Relaxed structures from a DFT study of CCHCHO adsorbed on Co(0001)

They can include metastable forms and reference structures, such as a clean host or a free molecule. Learned potentials proposed many of the starting structures, and made any amorphous part.

A slab (C3Co64H2O, net moment 102.7 μB), relaxed in rev-vdW-DF2 with the first 32 atoms held:
70
Lattice="9.913 0 0 -4.9565 8.5849 0 0 0 22.5" pbc="T T F"
Co 0 1.431 6
Co 2.478 1.431 6
Co 4.957 1.431 6
Co 7.435 1.431 6
Co -1.239 3.577 6
Co 1.239 3.577 6
Co 3.717 3.577 6
Co 6.196 3.577 6
Co -2.478 5.723 6
Co 0 5.723 6
Co 2.478 5.723 6
Co 4.957 5.723 6
Co -3.717 7.87 6
Co -1.239 7.87 6
Co 1.239 7.87 6
Co 3.717 7.87 6
Co 1.239 0.715 8.001
Co 3.717 0.715 8.001
Co 6.196 0.715 8.001
Co 8.674 0.715 8.001
Co 0 2.862 8.001
Co 2.478 2.862 8.001
Co 4.957 2.862 8.001
Co 7.435 2.862 8.001
Co -1.239 5.008 8.001
Co 1.239 5.008 8.001
Co 3.717 5.008 8.001
Co 6.196 5.008 8.001
Co -2.478 7.154 8.001
Co 0 7.154 8.001
Co 2.478 7.154 8.001
Co 4.957 7.154 8.001
Co 0.002 1.433 10.03
Co 2.487 1.431 10.025
Co 4.961 1.425 10.027
Co 7.441 1.423 10.034
Co -1.238 3.575 10.03
Co 1.243 3.576 10.028
Co 3.729 3.587 10.043
Co 6.211 3.569 10.03
Co -2.476 5.712 10.047
Co 0.001 5.722 10.035
Co 2.492 5.716 10.041
Co -1.236 7.86 10.029
Co 1.242 7.868 10.029
Co 3.732 7.859 10.046
Co 4.974 5.723 10.068
Co -3.729 7.861 10.055
Co 3.717 0.725 11.96
Co 6.199 0.718 11.971
Co 8.682 0.723 11.973
Co 1.24 0.755 11.965
Co 4.958 2.82 11.956
Co 7.451 2.832 11.971
Co 0.003 2.87 11.97
Co 2.481 2.868 11.964
Co -1.171 4.986 12.044
Co 1.238 5.005 11.963
Co 3.681 5.01 12.018
Co -2.466 7.235 12.002
Co 0.02 7.161 11.971
Co 2.45 7.173 11.961
Co 6.22 4.916 12.086
Co 4.944 7.227 12.086
C -2.359 5.75 13.179
O 4.957 5.66 13.477
C -2.93 6.711 14.057
C 5.549 6.714 14.09
H -2.361 7.307 14.776
H 4.952 7.259 14.829

A slab (C3Co64H2O, net moment 102.5 μB), relaxed in rev-vdW-DF2 with the first 32 atoms held:
70
Lattice="9.913 0 0 -4.9565 8.5849 0 0 0 22.5" pbc="T T F"
Co 0 1.431 6
Co 2.478 1.431 6
Co 4.957 1.431 6
Co 7.435 1.431 6
Co -1.239 3.577 6
Co 1.239 3.577 6
Co 3.717 3.577 6
Co 6.196 3.577 6
Co -2.478 5.723 6
Co 0 5.723 6
Co 2.478 5.723 6
Co 4.957 5.723 6
Co -3.717 7.87 6
Co -1.239 7.87 6
Co 1.239 7.87 6
Co 3.717 7.87 6
Co 1.239 0.715 8.001
Co 3.717 0.715 8.001
Co 6.196 0.715 8.001
Co 8.674 0.715 8.001
Co 0 2.862 8.001
Co 2.478 2.862 8.001
Co 4.957 2.862 8.001
Co 7.435 2.862 8.001
Co -1.239 5.008 8.001
Co 1.239 5.008 8.001
Co 3.717 5.008 8.001
Co 6.196 5.008 8.001
Co -2.478 7.154 8.001
Co 0 7.154 8.001
Co 2.478 7.154 8.001
Co 4.957 7.154 8.001
Co 0.002 1.428 10.04
Co 2.475 1.423 10.023
Co 4.979 1.417 10.048
Co 7.426 1.417 10.05
Co -1.233 3.568 10.031
Co 1.245 3.571 10.035
Co 3.723 3.567 10.031
Co 6.2 3.576 10.033
Co -2.467 5.726 10.035
Co 0.007 5.718 10.032
Co 2.483 5.718 10.033
Co 4.965 5.721 10.034
Co -3.707 7.872 10.036
Co -1.231 7.863 10.032
Co 3.725 7.866 10.031
Co 1.239 7.885 10.076
Co 1.229 0.724 11.981
Co 8.694 0.708 11.967
Co 3.712 0.764 11.996
Co 0.009 2.861 11.975
Co 2.487 2.852 11.972
Co 4.95 2.873 11.965
Co 7.439 2.875 11.964
Co -1.241 4.974 11.965
Co 1.257 4.982 11.97
Co 3.728 5.001 11.972
Co 6.206 5.018 11.973
Co -2.516 7.135 12.039
Co 0.042 7.082 12.025
Co 2.508 7.131 11.959
Co 4.97 7.15 11.974
Co 6.212 0.745 12.113
C -1.243 7.91 13.151
O 6.28 0.552 14.056
C -0.455 7.529 14.262
C 0.686 8.25 14.706
H -0.81 6.731 14.923
H 1.073 8.018 15.714

A slab (C3Co64H2O, net moment 102.3 μB), relaxed in rev-vdW-DF2 with the first 32 atoms held:
70
Lattice="9.913 0 0 -4.9565 8.5849 0 0 0 22.5" pbc="T T F"
Co 0 1.431 6
Co 2.478 1.431 6
Co 4.957 1.431 6
Co 7.435 1.431 6
Co -1.239 3.577 6
Co 1.239 3.577 6
Co 3.717 3.577 6
Co 6.196 3.577 6
Co -2.478 5.723 6
Co 0 5.723 6
Co 2.478 5.723 6
Co 4.957 5.723 6
Co -3.717 7.87 6
Co -1.239 7.87 6
Co 1.239 7.87 6
Co 3.717 7.87 6
Co 1.239 0.715 8.001
Co 3.717 0.715 8.001
Co 6.196 0.715 8.001
Co 8.674 0.715 8.001
Co 0 2.862 8.001
Co 2.478 2.862 8.001
Co 4.957 2.862 8.001
Co 7.435 2.862 8.001
Co -1.239 5.008 8.001
Co 1.239 5.008 8.001
Co 3.717 5.008 8.001
Co 6.196 5.008 8.001
Co -2.478 7.154 8.001
Co 0 7.154 8.001
Co 2.478 7.154 8.001
Co 4.957 7.154 8.001
Co -0.001 1.42 10.033
Co 2.475 1.423 10.036
Co 4.958 1.433 10.034
Co 7.435 1.432 10.036
Co -1.231 3.59 10.05
Co 1.244 3.571 10.032
Co 3.718 3.576 10.036
Co 6.197 3.578 10.034
Co -0.009 5.711 10.049
Co 2.487 5.724 10.03
Co 4.971 5.726 10.043
Co -3.716 7.865 10.027
Co -1.238 7.867 10.026
Co 1.241 7.865 10.031
Co 3.716 7.881 10.025
Co -2.457 5.708 10.059
Co 3.734 0.73 11.962
Co 6.192 0.712 11.974
Co 8.653 0.725 11.981
Co 1.23 0.761 12.05
Co 0.015 2.845 11.963
Co 7.435 2.837 11.961
Co 2.481 2.851 11.975
Co 4.947 2.862 11.974
Co 1.262 4.999 11.963
Co 3.719 5.011 11.973
Co 6.175 4.987 11.992
Co -2.445 7.145 11.995
Co 0.024 7.16 11.955
Co 2.481 7.153 11.969
Co 4.892 7.154 12.015
Co -1.201 4.969 12.121
C -3.77 7.886 13.198
H 6.289 5.216 13.811
C -2.637 5.824 13.784
O -1.528 5.175 14.027
C -2.806 7.251 14.017
H -2.123 7.775 14.694

A slab (C3Co64H2O, net moment 102.7 μB), relaxed in rev-vdW-DF2 with the first 32 atoms held:
70
Lattice="9.913 0 0 -4.9565 8.5849 0 0 0 22.5" pbc="T T F"
Co 0 1.431 6
Co 2.478 1.431 6
Co 4.957 1.431 6
Co 7.435 1.431 6
Co -1.239 3.577 6
Co 1.239 3.577 6
Co 3.717 3.577 6
Co 6.196 3.577 6
Co -2.478 5.723 6
Co 0 5.723 6
Co 2.478 5.723 6
Co 4.957 5.723 6
Co -3.717 7.87 6
Co -1.239 7.87 6
Co 1.239 7.87 6
Co 3.717 7.87 6
Co 1.239 0.715 8.001
Co 3.717 0.715 8.001
Co 6.196 0.715 8.001
Co 8.674 0.715 8.001
Co 0 2.862 8.001
Co 2.478 2.862 8.001
Co 4.957 2.862 8.001
Co 7.435 2.862 8.001
Co -1.239 5.008 8.001
Co 1.239 5.008 8.001
Co 3.717 5.008 8.001
Co 6.196 5.008 8.001
Co -2.478 7.154 8.001
Co 0 7.154 8.001
Co 2.478 7.154 8.001
Co 4.957 7.154 8.001
Co 0.003 1.433 10.046
Co 2.484 1.42 10.033
Co 4.965 1.428 10.035
Co 7.444 1.424 10.031
Co 1.249 3.557 10.028
Co 3.721 3.581 10.036
Co 6.202 3.577 10.032
Co -2.467 5.713 10.048
Co -0.006 5.729 10.031
Co 2.485 5.718 10.031
Co 4.96 5.727 10.04
Co -3.714 7.864 10.038
Co -1.239 7.869 10.034
Co 1.25 7.86 10.034
Co 3.727 7.857 10.038
Co -1.226 3.579 10.062
Co 1.244 0.709 11.978
Co 3.73 0.718 11.977
Co 6.205 0.709 11.974
Co 8.67 0.703 11.972
Co 0.012 2.835 12.031
Co 2.515 2.818 11.956
Co 7.417 2.847 11.964
Co 4.959 2.866 11.975
Co -1.249 5.024 12.049
Co 1.204 4.974 11.964
Co 3.746 4.995 12.043
Co 6.191 5.003 11.976
Co -2.477 7.154 11.979
Co -0.015 7.201 11.953
Co 2.487 7.18 12.043
Co 4.977 7.16 11.985
C 2.435 5.693 13.197
O 0.15 4.432 13.564
C 1.99 5.483 14.543
C 0.796 4.827 14.675
H 2.561 5.823 15.411
H 0.309 4.583 15.625

A slab (C3Co64H2O, net moment 102.6 μB), relaxed in rev-vdW-DF2 with the first 32 atoms held:
70
Lattice="9.913 0 0 -4.9565 8.5849 0 0 0 22.5" pbc="T T F"
Co 0 1.431 6
Co 2.478 1.431 6
Co 4.957 1.431 6
Co 7.435 1.431 6
Co -1.239 3.577 6
Co 1.239 3.577 6
Co 3.717 3.577 6
Co 6.196 3.577 6
Co -2.478 5.723 6
Co 0 5.723 6
Co 2.478 5.723 6
Co 4.957 5.723 6
Co -3.717 7.87 6
Co -1.239 7.87 6
Co 1.239 7.87 6
Co 3.717 7.87 6
Co 1.239 0.715 8.001
Co 3.717 0.715 8.001
Co 6.196 0.715 8.001
Co 8.674 0.715 8.001
Co 0 2.862 8.001
Co 2.478 2.862 8.001
Co 4.957 2.862 8.001
Co 7.435 2.862 8.001
Co -1.239 5.008 8.001
Co 1.239 5.008 8.001
Co 3.717 5.008 8.001
Co 6.196 5.008 8.001
Co -2.478 7.154 8.001
Co 0 7.154 8.001
Co 2.478 7.154 8.001
Co 4.957 7.154 8.001
Co 0.01 1.423 10.012
Co 2.48 1.427 10.025
Co 4.967 1.424 10.027
Co 7.444 1.422 10.022
Co -1.225 3.57 10.041
Co 3.725 3.574 10.031
Co 6.205 3.571 10.022
Co -2.472 5.724 10.045
Co 2.486 5.724 10.011
Co 4.963 5.724 10.026
Co -3.699 7.865 10.041
Co 1.239 7.854 10.039
Co 3.731 7.872 10.031
Co 1.242 3.579 10.052
Co -0.006 5.727 10.074
Co -1.224 7.859 10.058
Co 1.243 0.726 11.963
Co 6.198 0.716 11.965
Co 8.681 0.726 11.966
Co 3.721 0.756 11.957
Co 7.414 2.842 11.964
Co 2.498 2.851 11.979
Co 4.961 2.859 11.964
Co 1.309 5.035 12.009
Co 3.725 5.007 11.959
Co 6.159 4.986 11.955
Co -2.486 7.179 12.016
Co 2.517 7.171 11.955
Co 4.968 7.153 11.966
Co 0.009 2.821 12.055
Co -1.303 4.912 12.112
Co 0.061 7.215 12.092
C 0.104 4.196 13.226
O -1.293 6.403 13.478
C 0.644 5.196 14.074
C -0.076 6.438 14.08
H 1.449 5.026 14.794
H 0.09 7.236 14.812
